Relaxed crystal structures

NbOsB (Pnma), relaxed in PBE:
{"group": "Pnma", "cell": {"a": 6.923, "b": 3.017, "c": 7.249}, "sites": [["Nb", "4c", 0.0295, 0.25, 0.1719], ["Os", "4c", 0.1609, 0.25, 0.5473], ["B", "4c", 0.2392, 0.25, 0.8534]]}

TaRh2 (Pnma), relaxed in PBE:
{"group": "Pnma", "cell": {"a": 5.512, "b": 4.022, "c": 8.285}, "sites": [["Rh", "4c", 0.0918, 0.25, 0.2338], ["Rh", "4c", 0.1469, 0.25, 0.5742], ["Ta", "4c", 0.1625, 0.25, 0.8977]]}

TaOsIr (Pnma), relaxed in PBE:
{"group": "Pnma", "cell": {"a": 5.584, "b": 3.953, "c": 8.446}, "sites": [["Os", "4c", 0.118, 0.25, 0.2524], ["Ir", "4c", 0.1295, 0.25, 0.5781], ["Ta", "4c", 0.1407, 0.25, 0.9009]]}

WOsIr (Pnma), relaxed in PBE:
{"group": "Pnma", "cell": {"a": 5.563, "b": 3.883, "c": 8.295}, "sites": [["Os", "4c", 0.1225, 0.25, 0.2477], ["Ir", "4c", 0.127, 0.25, 0.5822], ["W", "4c", 0.1388, 0.25, 0.91]]}

TaOs2 (Pnma), relaxed in PBE:
{"group": "Pnma", "cell": {"a": 5.536, "b": 3.969, "c": 8.511}, "sites": [["Os", "4c", 0.1245, 0.25, 0.2584], ["Os", "4c", 0.1218, 0.25, 0.5761], ["Ta", "4c", 0.1293, 0.25, 0.8994]]}

TaRuOs (Pnma), relaxed in PBE:
{"group": "Pnma", "cell": {"a": 5.501, "b": 3.994, "c": 8.421}, "sites": [["Os", "4c", 0.1136, 0.25, 0.2561], ["Ru", "4c", 0.1296, 0.25, 0.5753], ["Ta", "4c", 0.1381, 0.25, 0.8981]]}

TaRuOs (Pnma), relaxed in PBE:
{"group": "Pnma", "cell": {"a": 5.503, "b": 3.954, "c": 8.515}, "sites": [["Ru", "4c", 0.1227, 0.25, 0.2558], ["Os", "4c", 0.1221, 0.25, 0.5718], ["Ta", "4c", 0.1276, 0.25, 0.8955]]}
